Relaxed structures from a DFT study of CH3CHCHC adsorbed on Ir(211)

They can include metastable forms and reference structures, such as a clean host or a free molecule. Learned potentials proposed many of the starting structures, and made any amorphous part.

A slab (C4H5Ir72), relaxed in rev-vdW-DF2 with the first 36 atoms held:
81
Lattice="10.5678 0 0 -2.1136 10.3543 0 0 0 25" pbc="T T F"
Ir 9.511 0.863 6
Ir 7.397 2.589 6
Ir 5.284 4.314 6
Ir 3.17 6.04 6
Ir 1.057 7.766 6
Ir -1.057 9.492 6
Ir 3.523 0 6.788
Ir 1.409 1.726 6.788
Ir -0.705 3.451 6.788
Ir 7.75 5.177 6.788
Ir 5.636 6.903 6.788
Ir 3.523 8.629 6.788
Ir 5.988 0.863 7.575
Ir 3.875 2.589 7.575
Ir 1.761 4.314 7.575
Ir -0.352 6.04 7.575
Ir 8.102 7.766 7.575
Ir 5.988 9.492 7.575
Ir 0 0 8.363
Ir 8.454 1.726 8.363
Ir 6.341 3.451 8.363
Ir 4.227 5.177 8.363
Ir 2.114 6.903 8.363
Ir 0 8.629 8.363
Ir 2.466 0.863 9.151
Ir 0.352 2.589 9.151
Ir 8.806 4.314 9.151
Ir 6.693 6.04 9.151
Ir 4.579 7.766 9.151
Ir 2.466 9.492 9.151
Ir 7.045 0 9.938
Ir 4.932 1.726 9.938
Ir 2.818 3.451 9.938
Ir 0.705 5.177 9.938
Ir -1.409 6.903 9.938
Ir 7.045 8.629 9.938
Ir 9.498 0.848 10.707
Ir 7.368 2.581 10.688
Ir 5.263 4.303 10.716
Ir 3.164 6.036 10.706
Ir 1.044 7.745 10.716
Ir -1.064 9.469 10.698
Ir 1.381 1.7 11.473
Ir 9.849 3.421 11.467
Ir 7.726 5.155 11.455
Ir 5.62 6.881 11.46
Ir 3.502 8.607 11.457
Ir 1.393 10.328 11.46
Ir 1.773 4.327 12.247
Ir 5.991 9.481 12.249
Ir 6.009 0.865 12.261
Ir 3.87 2.599 12.257
Ir -0.345 6.043 12.255
Ir 8.116 7.791 12.265
Ir 8.419 1.761 13.123
Ir 6.337 3.455 13.127
Ir 4.22 5.179 13.143
Ir 2.105 6.907 13.149
Ir -0.008 8.639 13.126
Ir 8.452 10.319 13.236
Ir 2.502 0.839 13.791
Ir 8.777 4.339 13.785
Ir 6.682 6.012 13.785
Ir 4.542 7.751 13.788
Ir 2.464 9.483 13.788
Ir 0.321 2.572 13.921
Ir 4.883 1.668 14.499
Ir 2.754 3.366 14.499
Ir 0.636 5.105 14.498
Ir 9.118 6.824 14.503
Ir 6.947 8.483 14.545
Ir 4.927 10.31 14.538
C 9.644 1.135 14.636
C 8.858 0.57 15.741
H -1.163 10.01 16.134
C 7.256 9.623 16.299
H 8.436 1.304 16.45
C -1.895 9.616 16.853
H 6.549 9.218 17.043
H -1.585 8.598 17.135
H -1.856 10.246 17.762

A slab (C4H5Ir72), relaxed in rev-vdW-DF2 with the first 36 atoms held:
81
Lattice="10.5678 0 0 -2.1136 10.3543 0 0 0 25" pbc="T T F"
Ir 9.511 0.863 6
Ir 7.397 2.589 6
Ir 5.284 4.314 6
Ir 3.17 6.04 6
Ir 1.057 7.766 6
Ir -1.057 9.492 6
Ir 3.523 0 6.788
Ir 1.409 1.726 6.788
Ir -0.705 3.451 6.788
Ir 7.75 5.177 6.788
Ir 5.636 6.903 6.788
Ir 3.523 8.629 6.788
Ir 5.988 0.863 7.575
Ir 3.875 2.589 7.575
Ir 1.761 4.314 7.575
Ir -0.352 6.04 7.575
Ir 8.102 7.766 7.575
Ir 5.988 9.492 7.575
Ir 0 0 8.363
Ir 8.454 1.726 8.363
Ir 6.341 3.451 8.363
Ir 4.227 5.177 8.363
Ir 2.114 6.903 8.363
Ir 0 8.629 8.363
Ir 2.466 0.863 9.151
Ir 0.352 2.589 9.151
Ir 8.806 4.314 9.151
Ir 6.693 6.04 9.151
Ir 4.579 7.766 9.151
Ir 2.466 9.492 9.151
Ir 7.045 0 9.938
Ir 4.932 1.726 9.938
Ir 2.818 3.451 9.938
Ir 0.705 5.177 9.938
Ir -1.409 6.903 9.938
Ir 7.045 8.629 9.938
Ir 9.482 0.855 10.688
Ir 7.377 2.577 10.716
Ir 5.278 4.311 10.706
Ir 3.157 6.02 10.717
Ir 1.05 7.743 10.699
Ir -1.069 9.476 10.709
Ir 1.395 1.695 11.467
Ir 9.841 3.429 11.454
Ir 7.733 5.155 11.459
Ir 5.615 6.881 11.458
Ir 3.507 8.603 11.46
Ir 1.381 10.328 11.472
Ir 3.887 2.601 12.247
Ir 8.104 7.755 12.249
Ir 5.985 0.873 12.257
Ir 1.769 4.317 12.255
Ir -0.338 6.064 12.262
Ir 6.01 9.493 12.262
Ir 10.53 0.035 13.125
Ir 8.451 1.73 13.127
Ir 6.334 3.452 13.143
Ir 4.219 5.181 13.148
Ir 2.108 6.912 13.132
Ir 0.001 8.594 13.235
Ir 0.324 2.615 13.786
Ir 8.794 4.286 13.785
Ir 6.657 6.022 13.788
Ir 4.58 7.758 13.789
Ir 2.502 9.468 13.792
Ir 2.439 0.848 13.918
Ir 4.87 1.642 14.499
Ir 2.75 3.38 14.498
Ir 0.661 5.099 14.5
Ir 9.061 6.759 14.543
Ir 7.038 8.58 14.539
Ir 4.883 10.296 14.501
C -0.922 9.765 14.629
C -1.672 9.189 15.749
C -1.129 7.909 16.287
H -0.028 7.918 16.358
H 8.443 9.901 16.459
H 7.681 7.339 17.438
C 8.776 7.365 17.536
H 9.123 6.347 17.763
H -1.538 8.005 18.401

A slab (C4H5Ir72), relaxed in rev-vdW-DF2 with the first 36 atoms held:
81
Lattice="10.5678 0 0 -2.1136 10.3543 0 0 0 25" pbc="T T F"
Ir 9.511 0.863 6
Ir 7.397 2.589 6
Ir 5.284 4.314 6
Ir 3.17 6.04 6
Ir 1.057 7.766 6
Ir -1.057 9.492 6
Ir 3.523 0 6.788
Ir 1.409 1.726 6.788
Ir -0.705 3.451 6.788
Ir 7.75 5.177 6.788
Ir 5.636 6.903 6.788
Ir 3.523 8.629 6.788
Ir 5.988 0.863 7.575
Ir 3.875 2.589 7.575
Ir 1.761 4.314 7.575
Ir -0.352 6.04 7.575
Ir 8.102 7.766 7.575
Ir 5.988 9.492 7.575
Ir 0 0 8.363
Ir 8.454 1.726 8.363
Ir 6.341 3.451 8.363
Ir 4.227 5.177 8.363
Ir 2.114 6.903 8.363
Ir 0 8.629 8.363
Ir 2.466 0.863 9.151
Ir 0.352 2.589 9.151
Ir 8.806 4.314 9.151
Ir 6.693 6.04 9.151
Ir 4.579 7.766 9.151
Ir 2.466 9.492 9.151
Ir 7.045 0 9.938
Ir 4.932 1.726 9.938
Ir 2.818 3.451 9.938
Ir 0.705 5.177 9.938
Ir -1.409 6.903 9.938
Ir 7.045 8.629 9.938
Ir 9.499 0.848 10.707
Ir 7.377 2.578 10.698
Ir 5.266 4.298 10.715
Ir 3.168 6.033 10.706
Ir 1.05 7.743 10.716
Ir -1.059 9.461 10.688
Ir 1.382 1.706 11.467
Ir 9.843 3.419 11.473
Ir 7.727 5.156 11.46
Ir 5.62 6.879 11.458
Ir 3.505 8.609 11.46
Ir 1.392 10.327 11.454
Ir 1.772 4.329 12.247
Ir 5.977 9.492 12.25
Ir 6.01 0.882 12.265
Ir 3.877 2.597 12.256
Ir -0.341 6.038 12.256
Ir 8.1 7.787 12.261
Ir 6.352 3.446 13.126
Ir 4.233 5.17 13.149
Ir 2.117 6.896 13.143
Ir 0.005 8.626 13.127
Ir -2.072 10.327 13.123
Ir 8.421 1.717 13.235
Ir 2.496 0.839 13.785
Ir 8.776 4.346 13.791
Ir 6.686 6.037 13.789
Ir 4.573 7.727 13.788
Ir 2.441 9.475 13.785
Ir 0.342 2.555 13.92
Ir 4.862 1.67 14.503
Ir 2.761 3.37 14.498
Ir 0.634 5.097 14.499
Ir 9.112 6.844 14.499
Ir 7.002 8.617 14.539
Ir 4.809 10.23 14.545
C 9.752 1.048 14.635
C 9.353 0.167 15.741
H 7.931 2.596 16.119
C 7.977 0.415 16.298
H 8.042 10.253 16.451
C 7.692 1.806 16.845
H 5.606 10 17.045
H 6.634 1.91 17.131
H 8.307 1.977 17.748

A slab (C4H5Ir72), relaxed in rev-vdW-DF2 with the first 36 atoms held:
81
Lattice="10.5678 0 0 -2.1136 10.3543 0 0 0 25" pbc="T T F"
Ir 9.511 0.863 6
Ir 7.397 2.589 6
Ir 5.284 4.314 6
Ir 3.17 6.04 6
Ir 1.057 7.766 6
Ir -1.057 9.492 6
Ir 3.523 0 6.788
Ir 1.409 1.726 6.788
Ir -0.705 3.451 6.788
Ir 7.75 5.177 6.788
Ir 5.636 6.903 6.788
Ir 3.523 8.629 6.788
Ir 5.988 0.863 7.575
Ir 3.875 2.589 7.575
Ir 1.761 4.314 7.575
Ir -0.352 6.04 7.575
Ir 8.102 7.766 7.575
Ir 5.988 9.492 7.575
Ir 0 0 8.363
Ir 8.454 1.726 8.363
Ir 6.341 3.451 8.363
Ir 4.227 5.177 8.363
Ir 2.114 6.903 8.363
Ir 0 8.629 8.363
Ir 2.466 0.863 9.151
Ir 0.352 2.589 9.151
Ir 8.806 4.314 9.151
Ir 6.693 6.04 9.151
Ir 4.579 7.766 9.151
Ir 2.466 9.492 9.151
Ir 7.045 0 9.938
Ir 4.932 1.726 9.938
Ir 2.818 3.451 9.938
Ir 0.705 5.177 9.938
Ir -1.409 6.903 9.938
Ir 7.045 8.629 9.938
Ir 9.504 0.841 10.716
Ir 7.395 2.558 10.688
Ir 5.271 4.299 10.709
Ir 3.15 6.029 10.699
Ir 1.04 7.749 10.717
Ir -1.059 9.485 10.706
Ir 1.391 1.705 11.459
Ir 9.846 3.425 11.454
Ir 7.723 5.157 11.467
Ir 5.616 6.871 11.472
Ir 3.5 8.608 11.46
Ir 1.392 10.33 11.457
Ir 3.864 2.589 12.249
Ir 8.112 7.78 12.247
Ir 5.986 0.884 12.262
Ir 1.782 4.333 12.262
Ir -0.351 6.048 12.255
Ir 5.999 9.489 12.257
Ir 8.459 1.724 13.127
Ir 6.383 3.422 13.125
Ir 2.124 6.899 13.132
Ir 0.005 8.621 13.148
Ir -2.111 10.347 13.143
Ir 4.193 5.172 13.235
Ir 2.456 0.824 13.787
Ir 0.327 2.571 13.785
Ir 8.838 4.291 13.785
Ir 4.549 7.796 13.793
Ir 2.458 9.491 13.789
Ir 6.684 6.01 13.919
Ir 4.885 1.709 14.54
Ir 2.697 3.327 14.543
Ir 0.637 5.119 14.5
Ir 9.103 6.822 14.498
Ir 6.975 8.551 14.499
Ir 4.884 10.295 14.5
C 5.525 4.5 14.628
C 5.111 3.651 15.749
C 3.748 3.927 16.286
H 3.537 5.008 16.355
H 5.901 3.353 16.46
H 3.539 2.092 17.439
C 3.346 3.171 17.536
H 2.28 3.309 17.761
H 3.923 3.547 18.401

A slab (C4H5Ir72), relaxed in rev-vdW-DF2 with the first 36 atoms held:
81
Lattice="10.5678 0 0 -2.1136 10.3543 0 0 0 25" pbc="T T F"
Ir 9.511 0.863 6
Ir 7.397 2.589 6
Ir 5.284 4.314 6
Ir 3.17 6.04 6
Ir 1.057 7.766 6
Ir -1.057 9.492 6
Ir 3.523 0 6.788
Ir 1.409 1.726 6.788
Ir -0.705 3.451 6.788
Ir 7.75 5.177 6.788
Ir 5.636 6.903 6.788
Ir 3.523 8.629 6.788
Ir 5.988 0.863 7.575
Ir 3.875 2.589 7.575
Ir 1.761 4.314 7.575
Ir -0.352 6.04 7.575
Ir 8.102 7.766 7.575
Ir 5.988 9.492 7.575
Ir 0 0 8.363
Ir 8.454 1.726 8.363
Ir 6.341 3.451 8.363
Ir 4.227 5.177 8.363
Ir 2.114 6.903 8.363
Ir 0 8.629 8.363
Ir 2.466 0.863 9.151
Ir 0.352 2.589 9.151
Ir 8.806 4.314 9.151
Ir 6.693 6.04 9.151
Ir 4.579 7.766 9.151
Ir 2.466 9.492 9.151
Ir 7.045 0 9.938
Ir 4.932 1.726 9.938
Ir 2.818 3.451 9.938
Ir 0.705 5.177 9.938
Ir -1.409 6.903 9.938
Ir 7.045 8.629 9.938
Ir 9.506 0.84 10.706
Ir 7.391 2.567 10.708
Ir 5.26 4.305 10.702
Ir 3.15 6.028 10.704
Ir 1.05 7.755 10.715
Ir -1.064 9.484 10.713
Ir 1.394 1.703 11.467
Ir 9.834 3.432 11.479
Ir 7.74 5.164 11.458
Ir 5.625 6.868 11.474
Ir 3.506 8.604 11.463
Ir 1.389 10.327 11.458
Ir -0.357 6.053 12.25
Ir 8.126 7.767 12.246
Ir 5.986 0.864 12.262
Ir 3.883 2.586 12.263
Ir 1.765 4.325 12.252
Ir 5.998 9.498 12.256
Ir 6.309 3.416 13.03
Ir 8.488 1.686 13.102
Ir 4.18 5.201 13.113
Ir 2.105 6.908 13.152
Ir 0.003 8.631 13.171
Ir -2.099 10.347 13.151
Ir 2.492 0.858 13.794
Ir 0.342 2.575 13.789
Ir 4.571 7.745 13.782
Ir 2.454 9.492 13.788
Ir 8.804 4.266 13.922
Ir 6.659 6.036 13.898
Ir 2.75 3.395 14.502
Ir 0.647 5.098 14.499
Ir 9.141 6.876 14.516
Ir 6.989 8.551 14.496
Ir 4.899 10.25 14.501
Ir 4.955 1.724 14.606
C 6.956 4.229 14.789
C 6.122 3.492 15.729
H 7.363 1.78 16.094
H 5.316 4.084 16.184
C 6.347 2.179 16.265
C 5.736 1.799 17.592
H 5.687 0.708 17.706
H 4.719 2.204 17.7
H 6.354 2.2 18.415
